Relaxed point defects in MgBi2O4 (P42/mbc)

Each is one defect in a periodic cell, named by the atoms that it adds and removes. Nearby atoms may have rearranged, and its site needn't be the most stable one. Unless it was free, the lattice is the bulk crystal's, which may come from another functional.

One O vacancy (Bi16Mg8O31, charge +2), loosely relaxed in r2SCAN:
55
Lattice="0 8.5547 -6.1832 8.5547 0 -6.1832 -8.5547 0 -6.1832" pbc="T T T"
O -3.087 7.779 -15.465
Bi 1.324 7.088 -15.441
Mg -0.076 4.164 -14.051
O -1.088 6.026 -13.93
O 2.769 7.089 -13.888
Mg -4.341 8.533 -13.919
O -0.815 3.332 -12.367
Bi 3.461 5.897 -12.351
O -3.512 7.232 -12.366
O 4.989 7.314 -12.36
Bi -1.472 7.461 -12.356
O -2.748 1.415 -10.864
O 2.715 7.133 -10.871
O 1.447 2.828 -10.848
O 6.876 5.58 -10.85
O -1.101 6.005 -10.798
O -5.819 7.088 -10.834
Mg -4.35 8.546 -10.816
Mg -0.089 4.149 -10.675
Bi -2.793 5.744 -9.498
O 3.08 0.82 -9.266
Bi -1.388 1.341 -9.27
Bi -5.654 2.898 -9.255
Bi 2.893 2.888 -9.306
O 7.295 3.44 -9.281
O -7.415 5.029 -9.291
O 1.142 5.02 -9.279
Bi 1.312 7.081 -9.275
O -3.081 7.785 -9.292
O -1.263 3.429 -9.244
Bi 5.771 5.742 -9.044
Mg 4.269 0.061 -7.774
O -2.737 1.307 -7.654
O 5.849 1.373 -7.671
O -7.071 2.878 -7.683
O 1.535 2.899 -7.693
Mg -0.065 4.219 -7.719
O -1.667 5.596 -7.704
O 2.769 7.046 -7.739
O -5.069 1.15 -6.189
O 3.56 1.217 -6.187
Bi -7.115 1.381 -6.199
Bi 1.485 1.422 -6.19
Bi -2.809 2.831 -6.206
Bi 5.677 2.855 -6.199
O -0.749 3.014 -6.177
O 0.591 5.553 -6.187
Bi 2.703 5.634 -6.174
Bi -1.382 6.998 -6.176
O -2.797 1.376 -4.686
O 1.52 2.881 -4.665
Mg 4.255 0.072 -4.593
Mg -0.069 4.219 -4.644
O 3.082 0.828 -3.082
Bi -1.387 1.351 -3.124

One O vacancy (Bi16Mg8O31, charge +1, atomic moments summing to 0.6 μB), loosely relaxed in r2SCAN:
55
Lattice="0 8.5547 -6.1832 8.5547 0 -6.1832 -8.5547 0 -6.1832" pbc="T T T"
O -3.113 7.774 -15.473
Bi 1.352 7.083 -15.371
Mg -0.099 4.166 -14.054
O -1.152 5.979 -13.936
Mg -4.341 8.537 -13.925
O 2.778 7.09 -13.828
O -0.828 3.313 -12.367
O -3.556 7.241 -12.359
O 5.057 7.347 -12.359
Bi -1.504 7.398 -12.366
Bi 3.625 5.797 -12.317
O 2.695 7.151 -10.944
O -2.78 1.442 -10.84
O 1.422 2.807 -10.839
O 6.985 5.653 -10.827
O -1.163 5.953 -10.803
O -5.833 7.107 -10.817
Mg -0.111 4.142 -10.673
Bi -2.83 5.733 -9.429
O 3.087 0.838 -9.268
Bi -1.399 1.332 -9.263
Bi 2.888 2.91 -9.312
O 7.291 3.441 -9.301
O -7.404 5.017 -9.278
O 1.148 5.007 -9.302
Bi 1.34 7.07 -9.331
O -3.096 7.783 -9.29
Bi -5.669 2.917 -9.245
O -1.261 3.421 -9.221
Bi 5.711 5.72 -9.136
Mg 4.259 0.046 -7.764
O 2.774 7.046 -7.765
O 5.839 1.379 -7.682
O -7.103 2.861 -7.687
O 1.528 2.896 -7.688
Mg -0.048 4.226 -7.716
O -1.579 5.656 -7.723
O -2.729 1.292 -7.634
O -5.074 1.158 -6.191
O 3.562 1.23 -6.189
Bi -7.121 1.374 -6.198
Bi 1.485 1.413 -6.194
Bi -2.832 2.856 -6.206
Bi 5.662 2.854 -6.205
O -0.769 3.042 -6.176
O 0.629 5.548 -6.195
Bi 2.733 5.668 -6.172
Bi -1.32 7.038 -6.178
O -2.803 1.375 -4.695
O 1.503 2.865 -4.664
Mg -4.354 -0.001 -4.626
Mg 4.239 0.063 -4.602
Mg -0.049 4.231 -4.648
O 3.082 0.842 -3.073
Bi -1.399 1.354 -3.138

One Mg vacancy (Bi16Mg7O32, charge -2), loosely relaxed in r2SCAN:
55
Lattice="0 8.5547 -6.1832 8.5547 0 -6.1832 -8.5547 0 -6.1832" pbc="T T T"
O -3.232 7.603 -15.466
Bi 1.507 7.079 -15.326
Mg 0.004 4.28 -13.997
O 3.145 6.777 -14.017
Mg -4.276 8.552 -13.95
Mg 4.28 8.554 -13.896
O -1.769 5.467 -13.824
O -0.703 2.708 -12.831
O 0.712 5.85 -12.834
Bi -2.67 3.049 -12.359
Bi 2.679 5.506 -12.354
Bi -1.556 7.069 -12.444
O -3.643 7.306 -12.397
O 5.245 7.519 -12.384
Bi 7.298 7.268 -12.264
O -2.762 1.554 -10.82
O 1.569 2.822 -10.841
O -1.564 5.72 -10.84
O 7.084 5.749 -10.829
O 2.75 7.011 -10.821
O -5.769 7.08 -10.826
Bi -5.563 3.006 -9.394
O 7.352 3.536 -9.35
O -7.347 5.025 -9.358
Bi 5.572 5.553 -9.391
O 3.034 0.642 -9.268
Bi -1.246 1.599 -9.3
Bi 1.244 6.945 -9.294
O -3.029 7.905 -9.275
Bi 2.812 2.73 -9.157
Bi -2.817 5.817 -9.162
O -1.588 3.559 -8.787
O 1.583 4.983 -8.795
O 5.419 1.771 -7.832
O 1.161 2.484 -7.84
O -1.177 6.053 -7.831
O -2.49 1.12 -7.63
O -6.772 3.1 -7.641
Mg -0.002 4.273 -7.645
O 2.499 7.422 -7.634
Bi -6.992 1.489 -6.272
Bi -2.798 2.766 -6.328
Bi 2.796 5.789 -6.315
O 3.306 1.034 -6.203
O -4.906 1.244 -6.218
Bi 1.253 1.283 -6.079
O -0.745 3.07 -6.099
O 0.743 5.479 -6.109
Mg 4.275 0.002 -4.65
Mg -4.277 0.001 -4.647
O -2.803 1.494 -4.637
O 1.473 2.809 -4.648
Mg 0.001 4.279 -4.638
O 3.232 0.955 -3.095
Bi -1.507 1.482 -2.97

One interstitial O atom (Bi16Mg8O33, charge -2), relaxed in r2SCAN:
57
Lattice="0 8.5547 -6.1832 8.5547 0 -6.1832 -8.5547 0 -6.1832" pbc="T T T"
Bi 1.405 7.142 -15.434
O -3.034 7.823 -15.385
Mg -0.051 4.262 -14.019
O -1.691 5.526 -13.85
O 2.883 7.005 -13.93
Mg -4.241 8.551 -13.817
O -0.771 3.057 -12.452
O 0.725 5.479 -12.485
Bi 7.112 7.187 -12.417
Bi -1.317 7.252 -12.41
Bi -2.846 2.948 -12.335
Bi 2.777 5.672 -12.287
O 5.051 7.373 -12.293
O -3.398 7.507 -12.232
O -2.726 1.392 -10.874
Mg -0.039 4.317 -10.888
O -1.463 5.815 -10.863
O 1.382 2.773 -10.789
O 7.184 5.857 -10.783
O -5.773 7.152 -10.844
O 2.741 7.155 -10.8
O 7.463 3.434 -9.444
O -1.21 3.52 -9.356
O 1.073 5.195 -9.432
Bi -2.922 5.793 -9.355
Bi -5.642 2.832 -9.335
Bi 2.94 2.843 -9.319
O -7.354 5.08 -9.342
Bi 5.626 5.747 -9.32
O 3.023 0.769 -9.21
Bi -1.401 1.459 -9.238
Bi 1.319 7.275 -9.238
O -3.097 7.848 -9.162
O -2.896 1.61 -7.754
O 5.479 1.719 -7.813
Mg 0.035 4.346 -7.838
O 3.037 6.919 -7.803
O -7.002 2.909 -7.716
O 1.67 3.065 -7.687
O -1.596 5.673 -7.702
Mg 4.231 0.064 -7.636
O -0.729 3.128 -6.298
O 0.767 5.55 -6.268
Bi -7.144 1.424 -6.224
Bi 1.326 1.369 -6.223
Bi 2.841 5.642 -6.177
O -5.084 1.222 -6.111
Bi -2.783 2.951 -6.117
O 3.412 1.125 -6.039
O 1.479 2.82 -4.691
Mg 0.037 4.297 -4.706
O -0.031 0.045 -4.638
Mg 4.262 0.002 -4.577
Mg -4.268 0.051 -4.585
O -2.795 1.498 -4.6
Bi -1.346 1.351 -3.066
O 3.104 0.777 -2.988

One interstitial O atom (Bi16Mg8O33, charge -1, atomic moments summing to 0.9 μB), loosely relaxed in r2SCAN:
57
Lattice="0 8.5547 -6.1832 8.5547 0 -6.1832 -8.5547 0 -6.1832" pbc="T T T"
Bi 1.417 7.14 -15.404
O -3.05 7.813 -15.399
Mg -0.024 4.262 -13.998
O 2.947 6.957 -13.961
O -1.681 5.53 -13.863
O 0.748 5.497 -12.481
O -0.738 3.079 -12.416
Bi -1.342 7.217 -12.435
Bi 7.103 7.178 -12.363
Bi -2.803 2.919 -12.337
Bi 2.804 5.677 -12.277
O 5.038 7.35 -12.283
O -3.398 7.514 -12.243
Mg -0.013 4.315 -10.881
O -1.419 5.824 -10.855
O -5.81 7.178 -10.858
O -2.716 1.413 -10.842
O 1.359 2.727 -10.779
O 7.12 5.771 -10.794
O 2.684 7.223 -10.846
O 7.501 3.385 -9.389
O -7.366 5.087 -9.354
O 1.159 5.126 -9.408
Bi -2.884 5.816 -9.358
Bi -5.618 2.846 -9.312
Bi 2.899 2.835 -9.327
O -1.222 3.552 -9.336
Bi 5.587 5.746 -9.306
O 3.043 0.765 -9.187
Bi -1.378 1.488 -9.223
Bi 1.379 7.198 -9.181
O -3.057 7.889 -9.224
O -2.896 1.596 -7.759
Mg 0.022 4.335 -7.818
O 3.045 6.893 -7.8
Mg -4.252 0.006 -7.651
O 5.664 1.538 -7.715
O -6.977 2.938 -7.7
O 1.588 2.986 -7.704
O -1.546 5.733 -7.723
Mg 4.262 0.025 -7.648
Bi -7.179 1.419 -6.255
O -0.764 3.121 -6.274
O 0.763 5.535 -6.268
O -5.123 1.196 -6.154
Bi 1.411 1.401 -6.22
Bi -2.826 3.008 -6.19
O 3.497 1.179 -6.094
Bi 2.826 5.634 -6.131
O 1.537 2.866 -4.713
Mg 0.029 4.279 -4.698
Mg 4.269 0.023 -4.588
Mg -4.312 0.073 -4.615
O -0.24 0.175 -4.62
O -2.973 1.655 -4.568
Bi -1.445 1.332 -3.175
O 3.086 0.781 -3.01

One interstitial Mg atom (Bi16Mg9O32, charge +2), loosely relaxed in r2SCAN:
57
Lattice="0 8.5547 -6.1832 8.5547 0 -6.1832 -8.5547 0 -6.1832" pbc="T T T"
Bi 1.513 6.908 -15.6
O -3.161 7.683 -15.473
O -1.239 5.957 -14.022
Mg -4.43 8.158 -13.964
Mg 0.075 4.234 -13.907
O 2.786 6.984 -13.911
Mg 4.311 8.463 -13.91
Bi 1.197 1.398 -12.38
O -0.67 3.002 -12.398
O 0.669 5.447 -12.35
O -3.058 8.074 -12.415
Bi -1.094 7.118 -12.273
O 4.977 7.283 -12.319
Bi 7.029 7.274 -12.332
Bi 2.713 5.719 -12.213
O -1.773 5.538 -11.075
O 6.979 5.61 -10.934
O 2.471 7.369 -10.922
O -2.669 1.342 -10.8
O 1.456 2.715 -10.771
Mg -0.04 4.219 -10.838
Mg 4.254 8.526 -10.79
O -5.378 6.478 -10.712
Mg -4.452 8.189 -10.743
Bi 3.024 2.749 -9.375
O 1.061 5.166 -9.399
Bi -2.999 5.623 -9.363
Bi -5.615 2.743 -9.271
O -1.15 3.555 -9.282
O -7.317 4.884 -9.291
O -3.086 7.69 -9.342
O 3.131 0.677 -9.241
O 7.4 3.533 -9.193
Bi 5.729 5.64 -9.153
Bi 1.435 7.161 -9.08
Bi -1.632 1.589 -8.956
O 3.088 6.515 -7.855
O -3.263 2.362 -7.798
Mg 0.097 4.308 -7.805
O 5.981 1.219 -7.718
O -6.846 2.892 -7.566
O 1.737 3.029 -7.616
O -1.58 5.685 -7.621
Bi 1.577 1.353 -6.306
O 3.638 1.202 -6.178
Mg -3.585 1.396 -6.193
Bi 5.811 2.718 -6.226
O -0.808 3.172 -6.237
Bi -2.633 4.079 -6.242
Bi 2.82 5.15 -6.233
O 0.812 5.443 -6.152
O -5.338 0.644 -6.118
O -3.234 2.329 -4.576
O 1.384 2.572 -4.597
Mg 0.074 4.179 -4.612
Bi -1.596 1.563 -3.414
O 3.107 0.662 -2.967

O in place of one Mg atom (Bi16Mg7O33, charge -2), loosely relaxed in r2SCAN:
56
Lattice="0 8.5547 -6.1832 8.5547 0 -6.1832 -8.5547 0 -6.1832" pbc="T T T"
O -3.306 7.635 -15.444
Bi 1.544 7.075 -15.315
Mg -0.082 4.309 -13.93
O 3.137 6.802 -13.94
Mg 4.282 8.522 -13.868
O -1.728 5.575 -13.831
O 0.681 5.918 -12.879
O -0.843 1.63 -12.771
Bi -1.379 7.311 -12.59
O -1.219 3.027 -12.492
O -3.461 7.334 -12.309
Bi 2.599 5.694 -12.216
Bi 7.219 7.256 -12.208
O 5.175 7.598 -12.249
O 2.515 7.368 -10.908
O 7.042 5.689 -10.784
O -5.648 7.012 -10.762
Mg -4.165 8.519 -10.773
O -3.106 1.762 -10.663
O 1.138 2.247 -10.738
O -0.982 6.481 -10.662
Bi -1.29 1.746 -9.549
Bi 2.747 2.638 -9.47
Bi -2.562 5.878 -9.423
O 7.488 3.41 -9.298
O -7.319 5.002 -9.292
Bi 5.545 5.59 -9.309
O 3.036 0.59 -9.218
Bi 1.204 7.133 -9.21
O -5.469 1.031 -9.09
Bi -5.627 3.121 -9.145
O -3.029 7.907 -9.144
O 1.561 5.13 -8.988
O -1.389 3.69 -8.945
O 5.301 1.8 -8.034
O 1.447 2.736 -7.803
O -1.259 6.012 -7.755
Mg -4.207 0.046 -7.687
O -2.461 1.244 -7.73
Mg 0.095 4.352 -7.703
O 2.656 7.408 -7.574
O -6.969 3.06 -7.474
Bi -6.976 1.223 -6.377
Bi 2.826 5.767 -6.287
O 3.478 1.239 -6.188
Bi -2.657 2.718 -6.246
Bi 5.11 2.885 -6.24
Bi 1.328 1.511 -6.096
O -0.56 3.059 -6.141
O 0.766 5.54 -6.104
O -4.853 1.316 -6.047
O -2.487 1.256 -4.768
O 1.722 3.016 -4.707
Mg 0.052 4.292 -4.608
Mg 4.187 0.086 -4.534
Bi -1.435 1.36 -2.864

O in place of one Bi atom (Bi15Mg8O33, charge +1), loosely relaxed in r2SCAN:
56
Lattice="0 8.5547 -6.1832 8.5547 0 -6.1832 -8.5547 0 -6.1832" pbc="T T T"
O -3.075 7.827 -15.519
Bi 1.444 6.927 -15.363
Mg -4.294 8.498 -14.024
Mg -0.108 4.224 -13.857
O -1.685 5.652 -13.894
O 2.968 6.851 -13.915
Mg 4.313 8.448 -13.879
O 0.636 5.534 -12.413
Bi -1.568 7.124 -12.382
O -3.625 7.526 -12.379
O -0.84 3.075 -12.307
Bi 2.697 5.491 -12.272
O 5.241 7.382 -12.315
O -1.703 5.638 -10.9
O 2.771 7.092 -10.871
Mg 4.269 8.539 -10.9
O 1.704 3.243 -10.812
Mg -0.125 4.292 -10.835
O 7.314 5.845 -10.75
O -3.127 1.76 -10.711
O -5.698 6.929 -10.738
Mg -4.36 8.475 -10.739
Bi 5.662 5.758 -9.45
Bi -1.523 1.502 -9.356
Bi -5.543 2.779 -9.382
O 1.164 5.042 -9.377
O 3.009 0.678 -9.271
O 7.378 3.42 -9.25
Bi 1.414 7.146 -9.272
O -3.064 7.778 -9.311
Bi 2.976 2.74 -9.167
O -1.242 3.553 -9.196
O -7.288 4.815 -9.149
Bi -2.89 5.704 -9.142
O 1.4 2.719 -7.766
O -1.291 5.867 -7.763
O 2.888 6.985 -7.806
O 5.784 1.374 -7.718
O -2.917 1.502 -7.732
Mg 0.036 4.251 -7.717
O -6.706 2.927 -7.327
O 3.451 1.098 -6.265
O -5.353 1.413 -6.28
O -6.582 1.951 -6.286
Bi 5.68 2.951 -6.306
Bi 1.397 1.294 -6.218
Bi -2.826 2.995 -6.232
O 0.873 5.377 -6.181
Bi 2.921 5.618 -6.194
Bi -1.243 7.25 -6.166
O -0.781 3.053 -6.131
O 1.525 2.736 -4.674
O -3.095 1.615 -4.631
Mg 0.063 4.207 -4.6
Bi -1.509 1.367 -3.212
O 2.995 0.718 -3.091

O in place of one Bi atom (Bi15Mg8O33, charge -1), loosely relaxed in r2SCAN:
56
Lattice="0 8.5547 -6.1832 8.5547 0 -6.1832 -8.5547 0 -6.1832" pbc="T T T"
O -3.049 7.654 -15.622
Bi 1.41 7.062 -15.499
O -1.321 5.963 -13.973
Mg -4.208 8.461 -14.027
O 2.761 7.131 -13.88
Mg -0.032 4.315 -13.833
O 5.129 7.39 -12.519
O -0.978 3.292 -12.389
Bi 2.873 5.586 -12.439
O -3.569 7.372 -12.407
O 0.827 5.375 -12.289
Bi -1.514 7.252 -12.29
Bi 7.174 7.23 -12.189
O 6.933 5.53 -10.944
Mg 4.314 8.476 -10.892
O -2.826 1.525 -10.816
Mg -0.145 4.281 -10.822
O -1.661 5.69 -10.818
O 2.916 6.934 -10.817
O -5.604 6.971 -10.731
O 0.673 2.48 -10.286
Bi 2.555 2.821 -9.585
Bi -1.23 1.469 -9.389
Bi -5.538 2.735 -9.417
O -3.085 7.928 -9.369
O 2.974 0.783 -9.268
O 1.06 5.063 -9.325
Bi 1.419 7.114 -9.336
O 7.396 3.533 -9.19
O -7.291 4.955 -9.168
Bi 5.702 5.605 -9.222
Bi -2.864 5.869 -9.088
O -1.508 3.504 -8.86
Mg 4.24 0.077 -7.764
O 5.672 1.539 -7.771
O -1.194 6.092 -7.793
O 2.862 6.966 -7.814
Mg 0.054 4.387 -7.664
O -2.502 1.102 -7.571
O 1.837 3.158 -7.557
O -6.51 2.838 -7.44
O -6.451 1.575 -6.698
Bi -2.685 2.871 -6.477
O -5.057 1.254 -6.404
Bi 1.435 1.486 -6.339
Bi 5.568 2.929 -6.205
O -0.633 3.078 -6.167
Bi 2.886 5.622 -6.187
O 3.483 1.158 -6.125
O 0.818 5.499 -6.016
Mg -4.364 0.067 -4.662
O -2.957 1.668 -4.687
Mg 0.026 4.215 -4.56
O 1.352 2.583 -4.509
Bi -1.503 1.463 -3.167
O 3.199 0.698 -3.136

O in place of one Bi atom (Bi15Mg8O33, charge -3), loosely relaxed in r2SCAN:
56
Lattice="0 8.5547 -6.1832 8.5547 0 -6.1832 -8.5547 0 -6.1832" pbc="T T T"
O -3.17 7.724 -15.595
Bi 1.365 7.137 -15.516
O -1.371 5.989 -14.022
Mg -4.178 8.441 -13.968
Mg -0.177 4.277 -13.881
O 2.692 7.117 -13.88
Mg 4.221 8.552 -13.929
O 0.885 5.167 -12.386
Bi 7.034 7.222 -12.387
O -3.466 7.329 -12.354
Bi -1.411 7.404 -12.362
O -1.284 3.484 -12.347
Bi 2.875 5.688 -12.336
O 4.976 7.374 -12.34
Mg -0.15 4.28 -10.862
O 7.072 5.768 -10.865
O 2.608 7.202 -10.882
O -2.999 1.617 -10.76
O -5.658 6.949 -10.769
Mg -4.189 8.46 -10.753
O -1.325 6.01 -10.707
O 0.727 2.418 -10.459
Bi 2.609 2.771 -9.768
Bi -1.244 1.5 -9.556
O 3.126 0.778 -9.352
O 7.18 3.514 -9.429
O 1.096 5.08 -9.367
Bi -2.855 5.639 -9.325
Bi 5.681 5.682 -9.272
O -7.481 5.086 -9.233
Bi 1.398 7.13 -9.153
O -3.182 7.67 -9.162
O -1.359 3.545 -9.133
Bi -5.952 2.732 -8.744
O -7.849 2.427 -8.048
Mg 0.04 4.321 -7.753
O 3.022 6.804 -7.837
O 5.773 1.407 -7.692
O 1.824 3.1 -7.685
O -1.53 5.726 -7.679
O -2.307 1.081 -7.648
O -5.434 2.443 -6.251
Bi 5.298 2.858 -6.251
O -4.634 1.165 -6.197
O 3.511 1.151 -6.208
Bi 1.45 1.641 -6.214
Bi -2.611 2.575 -6.191
O -0.53 3.092 -6.203
Bi 2.831 5.501 -6.152
O 0.77 5.58 -6.221
O -2.318 1.064 -4.753
O 1.757 3.024 -4.667
Mg 4.179 0.043 -4.621
Mg 0.027 4.307 -4.637
O 3.063 0.719 -2.953
Bi -1.151 1.464 -2.882

O in place of one Bi atom (Bi15Mg8O33, charge -2, atomic moments summing to 0.9 μB), loosely relaxed in r2SCAN:
56
Lattice="0 8.5547 -6.1832 8.5547 0 -6.1832 -8.5547 0 -6.1832" pbc="T T T"
O -3.075 7.778 -15.55
Bi 1.428 7.106 -15.491
O -1.417 5.888 -13.98
Mg -4.209 8.456 -14.017
Mg -0.133 4.233 -13.898
O 2.805 7.049 -13.889
Mg 4.3 8.525 -13.92
O 0.87 5.221 -12.384
Bi -1.438 7.26 -12.369
Bi 7.129 7.296 -12.377
O -3.485 7.385 -12.365
O -1.137 3.417 -12.348
Bi 2.88 5.654 -12.32
O 5.069 7.362 -12.339
O 2.688 7.18 -10.888
O -2.866 1.571 -10.801
Mg -0.112 4.245 -10.836
O 7.169 5.848 -10.847
O -1.389 5.893 -10.758
O -5.6 6.898 -10.735
Mg -4.223 8.457 -10.717
O 0.741 2.388 -10.413
Bi 2.587 2.727 -9.627
Bi -1.301 1.551 -9.372
O 7.17 3.597 -9.414
O 1.143 5.07 -9.361
O 3.078 0.716 -9.268
Bi 5.703 5.71 -9.335
O -7.432 5.044 -9.218
Bi -2.844 5.67 -9.249
Bi 1.429 7.131 -9.186
O -3.08 7.733 -9.22
O -1.35 3.614 -9.107
Bi -5.982 2.73 -8.918
O -7.839 2.375 -8.151
O 3.023 6.841 -7.845
O -2.741 1.383 -7.655
O 5.905 1.35 -7.676
Mg 0.062 4.349 -7.736
O -1.421 5.825 -7.693
O 1.751 3.049 -7.644
Bi 5.457 2.865 -6.271
O -5.224 0.834 -6.188
O 3.575 1.145 -6.22
Bi 1.532 1.551 -6.204
O -5.433 2.168 -6.193
Bi -2.682 2.88 -6.197
O -0.605 3.086 -6.171
Bi 2.889 5.515 -6.173
O 0.827 5.558 -6.204
O -2.794 1.415 -4.712
O 1.745 3.019 -4.727
Mg 4.266 0.031 -4.638
Mg 0.051 4.35 -4.644
O 3.055 0.713 -3.065
Bi -1.242 1.528 -3.074

Mg in place of one O atom (Bi16Mg9O31, charge +4), loosely relaxed in r2SCAN:
56
Lattice="0 8.5547 -6.1832 8.5547 0 -6.1832 -8.5547 0 -6.1832" pbc="T T T"
O -2.997 7.617 -15.695
Bi 1.337 7.048 -15.507
Mg -4.109 8.333 -14.139
O -1.562 5.61 -13.987
Mg 0.033 4.356 -13.855
O 2.665 7.203 -13.858
O 5.16 7.446 -12.689
O -0.981 3.008 -12.583
Bi 2.818 5.666 -12.417
Bi -1.471 7.071 -12.443
O -3.562 7.384 -12.427
O 0.736 5.461 -12.317
Bi -3.107 3.014 -12.178
Bi 7.153 7.049 -12.14
O 6.742 5.333 -10.987
O -1.613 5.632 -10.861
Mg -4.3 8.485 -10.857
Mg 4.282 8.536 -10.858
O -2.812 1.439 -10.845
O 1.349 2.713 -10.788
Mg -0.009 4.301 -10.808
O -5.683 7.001 -10.774
O 2.926 7.007 -10.794
O -2.45 8.525 -9.906
Bi -1.253 1.257 -9.452
Bi -5.798 2.836 -9.456
O 3.124 0.761 -9.342
O -7.494 4.97 -9.301
O 1.203 5.011 -9.292
Bi 5.5 5.557 -9.298
Bi 1.386 7.107 -9.333
Bi 2.764 2.849 -9.189
Bi -2.738 6.416 -9.241
O -1.317 3.36 -9.007
Bi 7.472 1.477 -8.018
O -1.179 6.082 -7.87
O -2.599 1.135 -7.832
Mg 0.068 4.346 -7.771
O 5.416 1.732 -7.677
O 1.271 2.681 -7.693
O 2.732 7.123 -7.699
Mg 4.058 0.209 -7.599
O -6.935 2.889 -7.623
Bi -2.852 3.131 -7.284
Bi 1.276 1.207 -6.179
Bi 2.766 5.636 -6.202
Bi -6.412 1.494 -6.121
O 0.691 5.314 -6.088
O 3.355 1.265 -6.018
O -1.27 2.841 -5.986
O -4.252 1.856 -5.605
Mg -2.312 1.912 -4.56
Mg -0.163 4.094 -4.621
O 1.128 2.516 -4.541
O -1.317 3 -3.203
O 3.157 0.81 -2.94

Mg in place of one O atom (Bi16Mg9O31, charge -2), loosely relaxed in r2SCAN:
56
Lattice="0 8.5547 -6.1832 8.5547 0 -6.1832 -8.5547 0 -6.1832" pbc="T T T"
Bi 0.965 7.143 -15.53
O -3.149 7.753 -15.528
O -1.407 5.836 -13.982
O 2.222 7.967 -14.035
Mg 0.046 4.335 -13.855
Mg -4.234 8.523 -13.913
O -0.692 3.063 -12.408
Bi 7.042 7.322 -12.38
O 4.984 7.357 -12.442
Bi 2.887 5.499 -12.31
Bi -1.49 7.125 -12.254
O -3.572 7.366 -12.322
O 0.744 5.449 -12.244
Bi -5.655 5.728 -12.184
O -6.182 7.402 -10.954
O -1.721 5.543 -10.9
O 2.701 7.203 -10.901
O -2.729 1.41 -10.843
Mg -0.096 4.233 -10.825
O 7.121 5.834 -10.808
Mg -4.495 8.497 -10.849
O 1.291 2.629 -10.656
Mg 5.698 2.104 -9.514
O 3.884 1.418 -9.433
O -3.53 7.535 -9.363
Bi -5.627 2.902 -9.302
Bi 2.772 3.337 -9.336
O 1.059 5 -9.28
O -7.408 5.076 -9.313
Bi 5.619 5.719 -9.315
Bi -1.323 1.469 -9.211
O 7.327 3.301 -9.217
O -1.283 3.529 -9.24
Bi 1.418 7.05 -9.245
Bi -2.951 5.54 -9.125
O 1.302 2.599 -7.85
O -1.307 6.032 -7.87
Mg 4.264 0.046 -7.826
O 6.108 1.185 -7.751
O 2.993 6.813 -7.84
Mg -0.063 4.259 -7.684
O -2.629 1.239 -7.585
O -6.748 3.146 -7.514
Bi 1.512 1.067 -6.419
Bi -7.155 1.445 -6.258
Bi 5.811 2.716 -6.326
O -5.073 1.111 -6.223
O 3.571 1.252 -6.191
Bi -3.075 2.918 -6.229
O -0.99 3.319 -6.218
O 0.896 5.295 -6.199
Mg -0.092 4.222 -4.687
Mg 4.247 0.023 -4.643
O 1.202 2.514 -4.346
Bi -0.245 1.311 -3.076
O 3.166 0.841 -3.014

Mg in place of one O atom (Bi16Mg9O31, charge -4), loosely relaxed in r2SCAN:
56
Lattice="0 8.5547 -6.1832 8.5547 0 -6.1832 -8.5547 0 -6.1832" pbc="T T T"
Bi 1.128 7.169 -15.477
O -3.026 7.783 -15.429
Mg 0.041 4.211 -13.94
O -1.458 5.665 -13.857
O 2.607 7.372 -13.871
Mg -4.213 8.515 -13.792
Bi 2.879 5.789 -12.457
Bi 1.066 1.314 -12.405
O -0.697 3.052 -12.371
O 0.826 5.444 -12.42
Bi 7.16 7.317 -12.421
Bi -1.157 7.157 -12.337
O 5.064 7.343 -12.336
Bi -5.587 5.419 -12.196
O -3.221 7.552 -12.249
O 1.658 2.827 -11.078
Mg 3.509 2.243 -10.971
O 7.148 5.792 -10.851
O -2.879 1.525 -10.753
Mg 0.161 4.2 -10.835
O -1.227 5.741 -10.768
O 2.76 7.123 -10.821
Mg 4.313 8.524 -10.79
O -5.914 7.074 -10.745
Mg -4.349 8.245 -10.737
O 3.675 1.212 -9.324
Bi -5.575 2.743 -9.263
O -1.066 3.439 -9.309
O 7.404 3.434 -9.264
O -7.437 5.099 -9.281
Bi -2.76 5.457 -9.301
Bi 5.722 5.693 -9.285
Bi -1.336 1.335 -9.229
O 1.296 4.989 -9.199
O -3.245 7.521 -9.248
Bi 1.488 7.163 -9.046
Bi 3.016 3.572 -8.674
Mg 4.349 0.021 -7.791
O -3.04 1.65 -7.83
O 1.299 2.559 -7.845
O -7.011 2.811 -7.765
O -1.245 5.874 -7.846
Mg 0.007 4.22 -7.713
O 3.153 6.782 -7.708
O 6.198 1.064 -7.585
Bi -2.977 3.378 -6.557
Bi 5.785 2.71 -6.324
O 3.588 1.178 -6.209
Bi 1.5 1.273 -6.164
O -0.91 3.174 -6.16
O 0.912 5.315 -6.21
O -5.287 0.865 -6.097
O 1.633 2.888 -4.754
Mg -0.002 4.247 -4.645
Bi -1.66 1.398 -3.535
O 3.065 0.653 -3.057
